Relaxed point defects in SrPbBr2F2 (P4mm)

Each is one defect in a periodic cell, named by the atoms that it adds and removes. Nearby atoms may have rearranged, and its site needn't be the most stable one. Unless it was free, the lattice is the bulk crystal's, which may come from another functional.

One F vacancy (Br16F15Pb8Sr8, charge +1), loosely relaxed in r2SCAN:
47
Lattice="0 8.409 -7.5426 8.409 0 -7.5426 -8.409 0 -7.5426" pbc="T T T"
Br 0.044 4.168 -18.591
Br -4.187 8.401 -18.608
Br -2.039 6.272 -16.38
Br 2.106 6.276 -16.374
Sr -4.041 8.405 -15.21
Sr 0.021 8.406 -15.144
Sr -4.203 4.236 -15.039
Sr 0.002 4.173 -15.039
F 4.188 6.316 -13.756
F -0.055 2.049 -13.74
F -2.101 4.203 -13.713
F 2.109 4.233 -13.688
F 0.021 6.324 -13.748
F -4.138 6.365 -13.745
Pb -2.094 2.066 -12.295
Pb -2.113 6.343 -12.295
Pb 6.321 6.329 -12.317
Pb 2.108 6.365 -12.295
Pb 2.106 2.312 -12.031
Pb -6.317 6.095 -12.029
Br 0.061 0.001 -11.162
Br 4.15 0.003 -11.163
Br -4.237 4.164 -11.065
Br 0.037 4.246 -11.065
Br 4.163 4.237 -11.047
Br -2.034 2.136 -8.848
Br 2.102 2.134 -8.835
Br 6.25 2.134 -8.835
Br -2.163 6.276 -8.847
Br -6.303 1.996 -8.646
Br 2.102 6.413 -8.647
Sr 8.251 0.005 -7.662
Sr 4.188 0.001 -7.601
Sr -4.207 4.171 -7.515
Sr 0.006 4.236 -7.513
F -2.043 0.002 -6.212
F 2.104 0.001 -6.239
F 6.252 0 -6.212
F -4.127 2.046 -6.211
F 0.022 2.091 -6.213
F 4.189 2.086 -6.205
F -2.101 4.203 -6.184
F -0.069 6.36 -6.21
F 2.099 4.174 -6.148
Pb 2.098 2.046 -4.753
Pb -2.116 2.078 -4.775
Br -0.017 0.007 -3.521

One F vacancy (Br16F15Pb8Sr8, charge -1), loosely relaxed in r2SCAN:
47
Lattice="0 8.409 -7.5426 8.409 0 -7.5426 -8.409 0 -7.5426" pbc="T T T"
Br -0.028 4.158 -18.619
Br 0.003 8.394 -18.554
Br -2.03 6.296 -16.354
Br 2.104 6.317 -16.317
Sr -4.055 8.407 -15.192
Sr -4.203 4.202 -15.072
Sr 0.002 4.206 -15.07
Sr 4.198 4.205 -15.07
Sr 0.048 8.406 -15.019
F -0.107 2.067 -13.816
F 2.097 4.306 -13.789
F -4.095 6.341 -13.816
F -2.101 4.203 -13.716
F -0.022 6.292 -13.688
F 4.228 6.296 -13.696
F -2.063 8.402 -13.727
Pb 2.105 1.655 -12.539
Pb -6.305 6.749 -12.536
Pb 2.095 6.181 -12.252
Pb -2.091 2.125 -12.215
Pb -2.106 6.288 -12.217
Pb 6.297 6.281 -12.223
Br 4.234 4.248 -11.078
Br -4.164 0 -11.044
Br 4.205 0.014 -11.01
Br -4.172 4.14 -11.027
Br -0.03 4.269 -11.029
Br -2.022 2.103 -8.804
Br 2.103 2.092 -8.774
Br 6.237 2.114 -8.811
Br -2.179 6.306 -8.803
Br -6.311 2.037 -8.718
Br 2.112 6.371 -8.718
Sr 8.263 0.003 -7.649
Sr 4.159 0.002 -7.477
Sr 0.008 4.203 -7.529
F -4.107 2.057 -6.273
F -0.093 6.353 -6.274
F 6.271 0.003 -6.186
F -0.02 2.114 -6.154
F 2.111 4.106 -6.25
F -2.101 4.203 -6.195
F 2.104 0.001 -6.119
F 4.231 2.118 -6.145
Pb -2.087 2.132 -4.679
Pb 2.114 2.228 -4.712
Br -0.034 0 -3.501

One Br vacancy (Br15F16Pb8Sr8, charge +1), loosely relaxed in r2SCAN:
47
Lattice="0 8.409 -7.5426 8.409 0 -7.5426 -8.409 0 -7.5426" pbc="T T T"
Sr -0.001 8.406 -22.606
Br -0.004 4.175 -18.636
Br -4.233 8.406 -18.637
Br 4.228 8.404 -18.634
Br -2.037 6.374 -16.398
Br 2.034 6.374 -16.406
Sr 0.003 4.208 -15.087
Sr 4.2 8.401 -15.087
Sr -0.003 8.405 -14.986
F -2.135 4.18 -13.761
F 2.131 4.176 -13.752
F -4.227 6.272 -13.759
F 4.227 6.275 -13.751
F 0.004 2.076 -13.681
F -0.003 6.29 -13.704
F -6.333 8.408 -13.679
F -2.118 8.405 -13.703
F 2.115 8.407 -13.705
Pb -2.188 2.18 -12.36
Pb -6.223 6.22 -12.358
Pb 2.176 2.178 -12.326
Pb 6.232 6.224 -12.325
Pb -2.075 6.325 -12.22
Pb 2.084 6.325 -12.234
Br -0.001 4.226 -11.094
Br 4.203 4.201 -11.077
Br -0.002 8.405 -11.076
Br -4.207 4.201 -11.048
Br -2.035 2.031 -8.86
Br 2.034 2.031 -8.857
Br -6.329 2.079 -8.799
Br 6.329 2.08 -8.798
Br -2.084 6.324 -8.8
Br 2.08 6.326 -8.798
Sr -4.205 4.202 -7.628
Sr 4.203 4.202 -7.645
Sr -4.202 -0.001 -7.544
Sr -0.004 4.198 -7.544
F -4.229 2.128 -6.208
F 0 2.113 -6.162
F 4.223 2.131 -6.218
F -2.134 4.228 -6.208
F 2.133 4.221 -6.218
F 6.331 0.001 -6.139
F -0.006 6.329 -6.138
Pb -2.085 2.076 -4.691
Pb 2.077 2.077 -4.68

One Br vacancy (Br15F16Pb8Sr8, charge -1), relaxed in r2SCAN:
47
Lattice="0 8.409 -7.5426 8.409 0 -7.5426 -8.409 0 -7.5426" pbc="T T T"
Br 0.005 4.24 -18.621
Br 4.166 8.394 -18.627
Br 1.918 6.493 -16.479
Br -2.096 6.385 -16.384
Sr -0.021 4.202 -15.093
Sr -4.187 4.183 -15.043
Sr 4.206 4.204 -15.044
F 2.063 4.369 -13.886
F 4.057 6.347 -13.873
F 0.01 2.086 -13.829
F -2.105 4.402 -13.82
F 6.321 8.392 -13.825
F -4.241 6.299 -13.723
F -0.022 6.304 -13.722
F -6.343 8.365 -13.741
F -2.14 8.352 -13.717
Pb 2.17 6.235 -12.371
Pb -6.265 6.26 -12.275
Pb -2.088 6.237 -12.236
Pb -1.718 1.713 -12.034
Pb 1.775 1.788 -11.913
Pb 6.593 6.6 -11.924
Br 4.207 4.211 -11.291
Br -4.163 0.005 -11.116
Br -0.007 4.155 -11.12
Br 0.006 8.399 -11.083
Br -4.284 4.276 -10.98
Br -2.019 2.019 -8.879
Br -6.289 2.086 -8.81
Br 2.023 2.093 -8.837
Br 6.261 2.142 -8.832
Br -2.09 6.284 -8.812
Br 2.143 6.26 -8.831
Sr 0.009 8.393 -7.618
Sr -4.239 0.002 -7.504
Sr 4.205 0.018 -7.549
Sr -0.006 4.234 -7.506
Sr -0.023 0.021 -7.396
F -4.056 2.075 -6.299
F 4.004 2.1 -6.274
F -2.074 4.071 -6.287
F 2.104 0.014 -6.178
F 0.047 2.136 -6.172
F 2.105 4.234 -6.178
F 0.035 6.336 -6.197
Pb -2.184 2.177 -4.775
Pb 2.171 2.084 -4.69

One Br vacancy (Br15F16Pb8Sr8, charge +2, atomic moments summing to 0.8 μB), loosely relaxed in r2SCAN:
47
Lattice="0 8.409 -7.5426 8.409 0 -7.5426 -8.409 0 -7.5426" pbc="T T T"
Sr -0.001 8.407 -22.591
Br -0.003 4.166 -18.627
Br -4.241 8.405 -18.626
Br 4.237 8.406 -18.625
Br -2.02 6.394 -16.461
Br 2.032 6.373 -16.407
Sr 0.008 4.202 -15.078
Sr 4.204 8.397 -15.077
Sr -0.001 8.405 -14.983
F -2.134 4.194 -13.768
F -4.213 6.272 -13.768
F -0.005 2.083 -13.676
F 2.125 4.188 -13.738
F -0.008 6.29 -13.699
F 4.216 6.28 -13.739
F -6.327 8.4 -13.674
F -2.118 8.399 -13.699
Pb -2.188 2.182 -12.383
Pb -6.222 6.22 -12.38
Pb 2.174 2.172 -12.336
Pb 6.235 6.23 -12.335
Pb -2.082 6.324 -12.213
Pb 2.086 6.322 -12.225
Br 0.001 4.235 -11.083
Br 4.2 4.199 -11.092
Br -0.005 8.402 -11.06
Br -4.203 4.201 -11.047
Br -2.036 2.029 -8.861
Br 2.017 2.016 -8.919
Br -6.326 2.082 -8.794
Br 6.322 2.084 -8.81
Br -2.086 6.32 -8.795
Br 2.085 6.321 -8.811
Sr 4.203 4.202 -7.651
Sr -4.206 4.202 -7.608
Sr -4.207 0.006 -7.532
Sr -0.01 4.203 -7.534
F 2.116 0.003 -6.157
F -4.218 2.124 -6.196
F 0.007 2.113 -6.156
F 4.209 2.131 -6.226
F -2.128 4.215 -6.196
F 2.132 4.207 -6.225
F 6.324 0.005 -6.134
F 0.003 6.322 -6.133
Pb -2.087 2.08 -4.681
Pb 2.082 2.08 -4.672

One Br vacancy (Br15F16Pb8Sr8, charge -2, atomic moments summing to 0.5 μB), relaxed in r2SCAN:
47
Lattice="0 8.409 -7.5426 8.409 0 -7.5426 -8.409 0 -7.5426" pbc="T T T"
Pb -1.463 6.941 -19.403
Br 0.05 4.26 -18.646
Br 4.246 8.346 -18.604
Br -2.018 6.399 -16.36
Br 1.978 6.44 -16.438
Sr 0.015 4.187 -15.059
Sr 4.217 8.401 -15.057
Sr 4.205 4.203 -15.031
F -0.067 2.04 -13.869
F 2.084 4.375 -13.865
F 4.044 6.328 -13.859
F -6.368 8.335 -13.871
F -2.107 4.308 -13.828
F -4.135 6.304 -13.809
F -0.012 6.276 -13.706
F -2.135 8.39 -13.704
Pb 2.235 6.161 -12.3
Pb -2.121 6.273 -12.253
Pb -1.979 2.046 -12.167
Pb -6.331 6.4 -12.191
Pb 1.23 1.214 -11.753
Br 4.197 4.194 -11.173
Br -4.144 0.046 -11.107
Br -0.058 4.238 -11.078
Br -4.201 4.211 -10.957
Br -1.975 1.982 -8.891
Br 6.271 2.149 -8.858
Br 2.146 6.267 -8.863
Br 1.994 2.004 -8.817
Br -6.287 2.112 -8.823
Br -2.112 6.286 -8.791
Sr -0.003 8.404 -7.723
Sr 4.207 4.207 -7.565
Sr -4.221 0.015 -7.512
Sr -0.008 4.219 -7.508
Sr -0.002 0.001 -7.322
F 6.357 0.056 -6.283
F -4.036 2.082 -6.316
F 4.087 2.113 -6.291
F -2.08 4.042 -6.31
F 2.113 4.121 -6.27
F 0.064 6.358 -6.28
F 2.133 0.023 -6.151
F 0.034 2.136 -6.151
Pb 2.147 2.137 -4.733
Pb -2.252 2.235 -4.747
Br 0.005 -0.001 -3.559

One Sr vacancy (Br16F16Pb8Sr7, charge -2), loosely relaxed in r2SCAN:
47
Lattice="0 8.409 -7.5426 8.409 0 -7.5426 -8.409 0 -7.5426" pbc="T T T"
Br 0.002 4.161 -18.568
Br -2.083 6.327 -16.347
Br 2.082 6.327 -16.343
Sr 0.005 4.16 -15.133
Sr 4.253 8.407 -15.135
F 0.003 6.274 -13.751
F -2.101 4.221 -13.747
F 2.102 4.221 -13.744
F -4.192 6.308 -13.745
F 4.188 6.313 -13.74
F -0.002 2.27 -13.615
F -6.138 8.407 -13.616
Pb 2.046 2.047 -12.384
Pb -2.039 2.05 -12.369
Pb -6.355 6.36 -12.371
Pb 6.372 6.364 -12.385
Pb -2.105 6.297 -12.258
Pb 2.11 6.301 -12.224
Br 4.211 4.208 -11.154
Br 0 0.004 -11.06
Br -4.209 4.205 -11.13
Br -4.251 0.002 -11.028
Br 4.254 0.002 -11.032
Br 0 4.254 -11.031
Br -6.28 2.134 -8.788
Br -2.082 2.082 -8.799
Br 2.084 2.081 -8.798
Br 6.283 2.137 -8.798
Br -2.13 6.281 -8.786
Br 2.139 6.28 -8.8
Sr -4.248 0.005 -7.594
Sr 4.206 4.204 -7.561
Sr -0.002 4.251 -7.595
Sr 0.002 0.003 -7.473
Sr -4.201 4.207 -7.547
F -2.136 0.001 -6.207
F 2.14 -0.001 -6.203
F -4.184 2.1 -6.201
F 0.001 2.141 -6.206
F 4.188 2.103 -6.202
F -2.096 4.193 -6.198
F 2.104 4.196 -6.203
F 6.144 0.007 -6.071
F 0.007 6.14 -6.071
Pb -2.105 2.106 -4.682
Pb 2.115 2.111 -4.715
Br 0.004 0.006 -3.598

One Pb vacancy (Br16F16Pb7Sr8, charge -2), loosely relaxed in r2SCAN:
47
Lattice="0 8.409 -7.5426 8.409 0 -7.5426 -8.409 0 -7.5426" pbc="T T T"
Br -0.005 4.211 -18.597
Br 4.225 8.402 -18.638
Br 2.089 6.376 -16.381
Br -2.105 6.317 -16.337
Sr -4.216 4.192 -15.055
Sr 0.012 4.2 -15.057
Sr 0.012 0.014 -15.024
Sr 4.194 4.198 -15.025
F -0.217 2.117 -13.85
F 2.092 4.429 -13.854
F -6.294 8.187 -13.855
F -2.114 4.227 -13.742
F -4.188 6.295 -13.742
F -0.02 6.326 -13.74
F 4.213 6.332 -13.737
F -2.085 8.391 -13.742
F 6.286 8.403 -13.739
Pb 2.102 6.17 -12.252
Pb -1.958 2.112 -12.245
Pb -2.098 6.31 -12.227
Pb 6.315 6.31 -12.207
Pb -6.292 6.441 -12.25
Br 0.009 0.016 -11.17
Br 4.195 4.196 -11.165
Br -4.207 0.004 -11.052
Br -4.194 4.214 -11.055
Br -0.011 4.222 -11.093
Br -0.005 8.406 -11.053
Br -6.308 2.107 -8.777
Br -2.041 2.093 -8.841
Br 2.104 2.108 -8.781
Br 6.246 2.119 -8.84
Br 2.116 6.249 -8.846
Br -2.099 6.311 -8.763
Sr -4.212 0.013 -7.513
Sr 0.016 0.016 -7.514
Sr 4.193 0.013 -7.52
Sr 0.013 4.193 -7.519
F -3.983 2.095 -6.311
F 2.102 0.009 -6.162
F 0.005 2.103 -6.165
F 4.193 2.105 -6.165
F -2.08 4.214 -6.195
F 2.105 4.208 -6.165
F -0.01 6.288 -6.197
Pb -2.239 2.099 -4.707
Pb 2.107 2.105 -4.722

One Pb vacancy (Br16F16Pb7Sr8, charge -1, atomic moments summing to 0.8 μB), relaxed in r2SCAN:
47
Lattice="0 8.409 -7.5426 8.409 0 -7.5426 -8.409 0 -7.5426" pbc="T T T"
Br -0.014 4.223 -18.604
Br -4.188 8.396 -18.602
Br 4.215 8.404 -18.634
Br 2.097 6.396 -16.395
Br -2.103 6.317 -16.325
Sr 0.01 4.197 -15.055
Sr 0.008 0.013 -15.03
Sr -4.21 4.199 -15.039
Sr 4.198 4.198 -15.031
F -0.24 2.112 -13.855
F 2.097 4.454 -13.865
F -6.299 8.165 -13.864
F -2.112 4.223 -13.731
F -4.187 6.298 -13.732
F -0.018 6.321 -13.734
F 4.24 6.324 -13.722
F -2.09 8.395 -13.731
F 6.295 8.376 -13.721
Pb -1.979 2.127 -12.258
Pb 2.083 6.194 -12.269
Pb -6.28 6.421 -12.27
Pb -2.096 6.31 -12.236
Pb 6.313 6.311 -12.165
Br 0.002 0.001 -11.155
Br 4.208 4.207 -11.154
Br -4.2 4.209 -11.062
Br -0.006 4.213 -11.091
Br 2.109 6.229 -8.852
Br -6.308 2.106 -8.807
Br -2.024 2.099 -8.849
Br 2.103 2.107 -8.793
Br 6.229 2.113 -8.847
Br -2.103 6.312 -8.807
Sr -4.212 0.014 -7.512
Sr 0.008 0.011 -7.497
Sr 4.203 0.007 -7.501
Sr 0.003 4.203 -7.501
F -3.961 2.098 -6.315
F 2.105 0.005 -6.163
F 0 2.107 -6.163
F 4.201 2.104 -6.162
F -2.088 4.242 -6.178
F 2.102 4.208 -6.163
F -0.037 6.296 -6.18
Pb -2.216 2.082 -4.722
Pb 2.106 2.102 -4.723
Br -0.001 0.012 -3.518

One interstitial F atom (Br16F17Pb8Sr8, charge +1), loosely relaxed in r2SCAN:
49
Lattice="0 8.409 -7.5426 8.409 0 -7.5426 -8.409 0 -7.5426" pbc="T T T"
Br -0.007 8.385 -18.565
Br 0.101 4.124 -18.491
Br 4.217 8.382 -18.547
Br 2.095 6.246 -16.285
Br -2.088 6.255 -16.319
Sr 4.244 8.366 -15.159
Sr -4.205 8.347 -15.056
Sr -0.026 8.375 -15.097
Sr 4.244 4.202 -14.993
Sr -8.328 8.374 -15.009
Sr -0.096 4.273 -14.81
F 2.119 4.083 -13.753
F 2.136 8.351 -13.776
F 0.048 2.068 -13.71
F -4.223 6.278 -13.673
F 4.274 6.32 -13.701
F 6.315 8.345 -13.7
F -2.121 8.401 -13.685
F -2.182 4.179 -13.62
F -0.008 6.36 -13.628
F -6.276 8.292 -13.594
Pb 6.244 6.397 -12.277
Pb -2.107 2.092 -12.174
Pb 2.097 2.105 -12.212
Pb -6.223 6.326 -12.22
Pb 2.084 6.323 -12.16
Pb -2.125 6.297 -12.128
Br 0.009 4.163 -11.084
Br 4.2 4.176 -11.073
Br 0.009 8.344 -11.069
Br -4.267 0.026 -10.989
Br -4.192 4.139 -11.03
Br -7.004 2.68 -9.467
Br -2.139 2.096 -8.779
Br 2.099 2.079 -8.766
Br 6.32 2.097 -8.755
Br -2.061 6.272 -8.775
Br 2.094 6.263 -8.791
F -6.129 1.33 -8.179
Sr 4.213 4.196 -7.556
Sr -0.004 4.193 -7.529
F 4.241 2.044 -6.228
F -4.178 2.062 -6.165
F -0.016 2.073 -6.197
F 2.111 4.177 -6.198
F -2.059 4.19 -6.107
F 0.009 6.251 -6.096
Pb 2.18 2.01 -5.024
Pb -2.162 2.012 -4.738

One interstitial F atom (Br16F17Pb8Sr8, charge -1), loosely relaxed in r2SCAN:
49
Lattice="0 8.409 -7.5426 8.409 0 -7.5426 -8.409 0 -7.5426" pbc="T T T"
Br -4.249 8.349 -18.652
Br -0.121 4.198 -18.641
Br -0.007 8.407 -18.626
Br -2.11 6.334 -16.35
Br 2.116 6.322 -16.338
Sr 0.051 4.095 -15.077
Sr -4.182 4.233 -15.087
Sr -0.027 8.4 -15.114
Sr 0.064 0.035 -14.834
F 1.841 1.655 -14.448
F -2.086 4.287 -13.775
F -4.102 6.307 -13.765
F 0.05 6.279 -13.807
F 4.194 6.296 -13.752
F 2.101 8.364 -13.783
F 2.135 4.242 -13.721
F 6.272 8.38 -13.669
F -0.372 2.175 -13.607
F -6.254 7.899 -13.568
Pb -2.096 6.312 -12.358
Pb 2.129 2.138 -12.269
Pb 2.081 6.305 -12.292
Pb 6.279 6.278 -12.249
Pb -2.171 2.098 -12.15
Pb -6.322 6.176 -12.09
Br 4.217 0.007 -11.061
Br 0.005 4.228 -11.053
Br -3.988 4.378 -11.149
Br 4.19 4.208 -11.04
Br -6.102 2.405 -9.391
Br -2.115 2.109 -8.807
Br 2.102 2.111 -8.75
Br 6.344 2.06 -8.816
Br 2.062 6.344 -8.827
Br -2.036 6.379 -8.763
Sr -4.192 4.218 -7.573
Sr 4.237 0.011 -7.536
Sr -4.362 0.07 -7.471
Sr 0.002 4.234 -7.534
F -2.139 0.056 -6.251
F -0.052 2.107 -6.236
F 4.274 2.122 -6.202
F -2.118 4.209 -6.206
F 2.114 4.274 -6.194
F -4.122 2.163 -6.147
F -0.062 6.254 -6.12
Pb 2.079 2.069 -4.78
Pb -2.101 2.085 -4.735
Br 0.056 0.045 -3.582

One interstitial Br atom (Br17F16Pb8Sr8, charge +1), loosely relaxed in r2SCAN:
49
Lattice="0 8.409 -7.5426 8.409 0 -7.5426 -8.409 0 -7.5426" pbc="T T T"
Br -0.021 4.205 -18.602
Br -4.209 8.371 -18.598
Br -0.97 7.449 -17.537
Br 2.116 6.363 -16.388
Br -2.296 6.116 -15.937
Sr 0.062 4.189 -15.068
F 4.195 6.294 -13.853
F -0.047 2.145 -13.816
F 2.194 4.227 -13.797
F -2.146 4.16 -13.727
F -4.257 6.266 -13.72
F 0.034 6.297 -13.714
Pb 6.251 6.241 -12.637
Pb -2.112 2.165 -12.367
Pb 2.387 2.334 -12.31
Pb -6.226 6.252 -12.324
Pb -2.072 6.315 -12.245
Pb 2.146 6.354 -12.216
Br 0.318 0.296 -11.586
Br 4.23 0.031 -11.134
Br -4.189 4.229 -11.087
Br 0.033 4.22 -11.139
Br 4.284 4.282 -11.057
Br -6.287 2.119 -8.858
Br -2.064 6.338 -8.863
Br -2.047 2.112 -8.842
Br 2.049 2.054 -8.846
Br 6.285 2.119 -8.83
Br 2.125 6.287 -8.814
Sr -4.183 4.218 -7.723
Sr -8.364 0.039 -7.58
Sr 4.203 0.013 -7.628
Sr 0.017 4.196 -7.622
Sr -4.215 0.058 -7.512
Sr 4.078 4.074 -7.511
Sr 0.079 0.075 -7.27
F 6.3 0.01 -6.274
F -6.256 0.067 -6.258
F -2.105 4.192 -6.305
F 0.01 6.299 -6.275
F -2.102 0.027 -6.163
F 4.192 2.061 -6.174
F -4.152 2.192 -6.244
F 2.069 4.192 -6.164
F 2.191 0.01 -6.124
F 0.022 2.184 -6.121
Pb -2.019 2.14 -4.664
Pb 2.14 2.1 -4.594
Br 0.018 0.002 -3.562

One interstitial Br atom (Br17F16Pb8Sr8, charge -1), loosely relaxed in r2SCAN:
49
Lattice="0 8.409 -7.5426 8.409 0 -7.5426 -8.409 0 -7.5426" pbc="T T T"
Br -0.571 8.18 -18.777
Br -0.061 4.187 -18.672
Br -4.313 8.393 -18.677
Br 2.103 6.032 -16.423
Br -2.168 6.22 -16.377
Sr -0.013 4.135 -15.222
Sr -4.172 8.371 -15.098
Sr -4.15 4.337 -14.902
F 2.101 4.254 -13.878
F 0.117 6.297 -13.931
F 4.096 6.294 -13.914
F -1.988 8.332 -13.876
F 2.107 8.334 -13.875
F 6.193 8.34 -13.863
F -0.075 2.06 -13.813
F -2.005 4.118 -13.791
F -4.091 6.386 -13.674
F -6.307 8.353 -13.736
Pb 2.099 2.198 -12.514
Pb -1.906 6.277 -12.392
Pb 2.097 6.316 -12.387
Pb -2.131 2.102 -12.262
Pb 6.092 6.273 -12.349
Pb -6.346 6.494 -12.062
Br -3.573 8.169 -11.191
Br 0.119 8.396 -11.152
Br 4.071 4.067 -11.072
Br -4.147 4.194 -11.139
Br 0.149 4.073 -11.047
Br 2.118 0.541 -10.187
Br -2.066 2.091 -8.864
Br 6.273 2.1 -8.855
Br -6.31 2.037 -8.819
Br -2.035 6.216 -8.815
Br 2.1 6.312 -8.766
Br 2.103 2.546 -8.035
Sr 0.034 0.014 -7.707
Sr 4.183 0.009 -7.703
Sr -4.189 4.134 -7.669
Sr -0.038 8.369 -7.546
Sr -0.063 4.333 -7.37
F -4.131 2.053 -6.271
F -0.122 2.079 -6.174
F 4.332 2.077 -6.169
F -2.2 4.133 -6.237
F -0.087 6.375 -6.125
F 2.095 4.519 -5.942
Pb 2.095 2.178 -4.917
Pb -2.083 2.091 -4.719

One interstitial Sr atom (Br16F16Pb8Sr9, charge +2), loosely relaxed in r2SCAN:
49
Lattice="0 8.409 -7.5426 8.409 0 -7.5426 -8.409 0 -7.5426" pbc="T T T"
Br -0.031 4.189 -18.704
Br -4.221 8.373 -18.699
Br -2.089 6.297 -16.493
Br 2.066 6.404 -16.448
Sr -4.122 8.284 -15.363
Sr -0.103 4.266 -15.323
Sr -4.144 4.249 -14.956
Sr -0.098 8.304 -14.995
Sr 4.246 8.311 -15.011
F -6.326 8.16 -14.167
F -0.189 2.073 -14.113
F 2.069 4.253 -14.021
F -2.061 4.237 -13.755
F -0.078 6.228 -13.755
F 4.244 6.231 -13.78
F -4.177 6.345 -13.768
F -2.183 8.334 -13.766
F 6.347 8.349 -13.802
F 2.08 8.271 -13.698
Sr 2.047 1.952 -13.48
Pb 2.082 6.284 -12.361
Pb 6.31 6.315 -12.363
Pb -2.116 2.077 -12.345
Pb -6.325 6.29 -12.342
Pb -2.139 6.306 -12.291
Br 0.177 0.171 -11.286
Br 4.051 0.117 -11.206
Br -0.032 4.18 -11.175
Br 4.24 4.203 -11.235
Br -4.231 4.171 -11.134
Br -0.024 8.369 -11.132
Pb 2.151 2.364 -10.503
Br -6.324 2.08 -8.959
Br -2.16 6.273 -8.954
Br -1.974 2.063 -8.92
Br 6.111 2.097 -8.93
Br 2.1 6.055 -8.947
Br 2.068 2.049 -7.981
Sr -4.161 4.245 -7.764
Sr -0.13 8.281 -7.843
Sr -0.097 4.24 -7.443
F -4.097 2.054 -6.528
F -0.059 6.348 -6.26
F -2.179 4.246 -6.237
F -0.129 2.072 -6.15
F 4.284 2.072 -6.148
F 2.082 4.279 -6.143
Pb -2.122 2.072 -4.807
Pb 2.09 2.095 -4.597

One interstitial Sr atom (Br16F16Pb8Sr9, charge +3, atomic moments summing to 0.8 μB), relaxed in r2SCAN:
49
Lattice="0 8.409 -7.5426 8.409 0 -7.5426 -8.409 0 -7.5426" pbc="T T T"
Br -0.034 4.182 -18.705
Br -4.225 8.368 -18.701
Br -2.103 6.281 -16.498
Br 2.07 6.419 -16.461
Sr -4.126 8.278 -15.386
Sr -0.1 4.254 -15.342
Sr -0.099 8.3 -15.029
Sr 4.255 8.307 -15.014
Sr -4.142 4.253 -14.929
F -6.332 8.151 -14.164
F -0.198 2.061 -14.113
F 2.07 4.263 -14.029
F -0.081 6.228 -13.752
F 4.257 6.227 -13.76
F -2.18 8.322 -13.759
F 6.352 8.321 -13.766
F -2.045 4.239 -13.726
F -4.17 6.36 -13.729
F 2.075 8.282 -13.726
Sr 2.053 1.962 -13.489
Pb 2.066 6.314 -12.39
Pb 6.301 6.307 -12.364
Pb -2.137 2.077 -12.348
Pb -6.32 6.269 -12.336
Pb -2.117 6.305 -12.329
Br 0.281 0.288 -11.251
Br 3.97 0.209 -11.172
Br 4.174 4.16 -11.248
Br 0.046 4.114 -11.137
Br -4.242 4.169 -11.135
Br -0.024 8.375 -11.133
Pb 2.164 2.37 -10.498
Br -6.337 2.062 -8.969
Br -2.163 6.266 -8.991
Br -1.96 2.062 -8.931
Br 6.073 2.092 -8.935
Br 2.106 6.019 -8.948
Br 2.074 2.061 -7.974
Sr -0.128 8.281 -7.854
Sr -4.162 4.243 -7.785
Sr -0.102 4.25 -7.429
F -4.087 2.049 -6.54
F -0.124 2.062 -6.174
F 4.289 2.064 -6.153
F -2.192 4.259 -6.21
F -0.089 6.36 -6.218
F 2.076 4.292 -6.144
Pb -2.099 2.049 -4.837
Pb 2.087 2.094 -4.567

One interstitial Sr atom (Br16F16Pb8Sr9, charge +1, atomic moments summing to 0.5 μB), relaxed in r2SCAN:
49
Lattice="0 8.409 -7.5426 8.409 0 -7.5426 -8.409 0 -7.5426" pbc="T T T"
Br -0.066 4.191 -18.756
Br -4.22 8.331 -18.757
Br 1.961 6.265 -16.515
Br -2.255 6.155 -16.437
Sr -0.079 4.16 -15.264
Sr -4.244 8.326 -15.251
Sr 4.152 8.4 -15.195
Sr -0.247 8.165 -15.105
Sr -4.123 4.274 -14.566
F 4.029 6.358 -14.061
F -0.107 2.034 -13.959
F 2.02 4.172 -13.953
F -6.377 8.304 -13.963
F -0.085 6.182 -13.752
F -2.224 8.327 -13.75
F 1.968 8.275 -13.749
F -1.962 4.174 -13.624
F -4.244 6.439 -13.624
Sr 2.013 2.018 -12.811
Pb 2.091 6.293 -12.496
Pb 6.546 6.51 -12.388
Pb -2.099 2.034 -12.237
Pb -6.34 6.321 -12.24
Pb -2.056 6.286 -12.123
Br 4.533 4.505 -12.01
Br 0.056 0.057 -11.209
Br -4.247 4.161 -11.198
Br 4.014 0.156 -11.058
Br 0.083 4.046 -11.066
Br -0.046 8.359 -11.095
Pb 3.246 3.327 -9.937
Br -2.151 1.96 -8.968
Br -6.353 2.051 -8.95
Br 2.182 6.132 -8.95
Br -2.144 6.277 -8.964
Br 6.134 2.191 -8.946
Br 1.678 1.675 -8.437
Sr -0.056 8.362 -7.788
Sr -4.215 4.185 -7.725
Sr -0.012 4.146 -7.64
F -2.048 4.064 -6.516
F 6.309 0.014 -6.372
F -4.236 2.018 -6.407
F 0.024 6.311 -6.38
F -0.134 1.967 -6.201
F 4.156 2.004 -6.201
F 2.013 4.159 -6.202
Pb -2.116 2.048 -4.927
Pb 2.001 1.999 -4.811

One interstitial Pb atom (Br16F16Pb9Sr8, charge +4), loosely relaxed in r2SCAN:
49
Lattice="0 8.409 -7.5426 8.409 0 -7.5426 -8.409 0 -7.5426" pbc="T T T"
Br 0.037 4.21 -18.649
Br -2.154 6.356 -16.378
Br 2.066 6.493 -16.399
Sr -0.056 4.224 -15.331
Sr -4.262 8.407 -15.045
Sr 4.305 8.405 -14.85
F 2.088 4.339 -13.967
F -2.099 4.199 -13.889
F 0.046 2.214 -13.787
F -4.239 6.203 -13.786
F 0 6.233 -13.799
F 4.245 6.247 -13.736
F -2.222 8.396 -13.639
Pb 2.075 2.615 -12.592
Pb -6.279 5.813 -12.582
Pb -2.004 6.157 -12.478
Pb -2.193 2.241 -12.447
Pb 6.252 6.212 -12.312
Pb 2.111 6.449 -12.13
Br -4.187 0.007 -11.143
Br -4.226 4.214 -11.07
Br 0.028 4.19 -11.073
Br 4.155 4.188 -11.103
Br -0.013 8.403 -11.14
Pb 2.127 0.041 -10.844
Br -0.504 0.189 -10.746
Br -3.677 8.125 -10.699
Br 2.133 1.942 -8.831
Br -6.289 2.087 -8.805
Br -2.173 2.077 -8.776
Br 6.346 2.054 -8.83
Br -2.022 6.344 -8.785
Br 2.084 6.323 -8.802
Sr 4.256 4.185 -7.769
Sr -4.147 4.229 -7.67
Sr -0.054 4.174 -7.655
Sr -8.346 0.012 -7.496
Sr -0.107 0.011 -7.321
F 2.115 4.075 -6.408
F -4.26 2.182 -6.193
F -0.045 2.159 -6.181
F 4.209 2.178 -6.239
F -2.104 4.204 -6.242
F 0.038 6.232 -6.196
F 2.099 0.002 -6.149
F 6.426 0.008 -6.101
F -6.303 0 -5.904
Pb -2.041 2.181 -4.752
Pb 2.1 1.974 -4.576
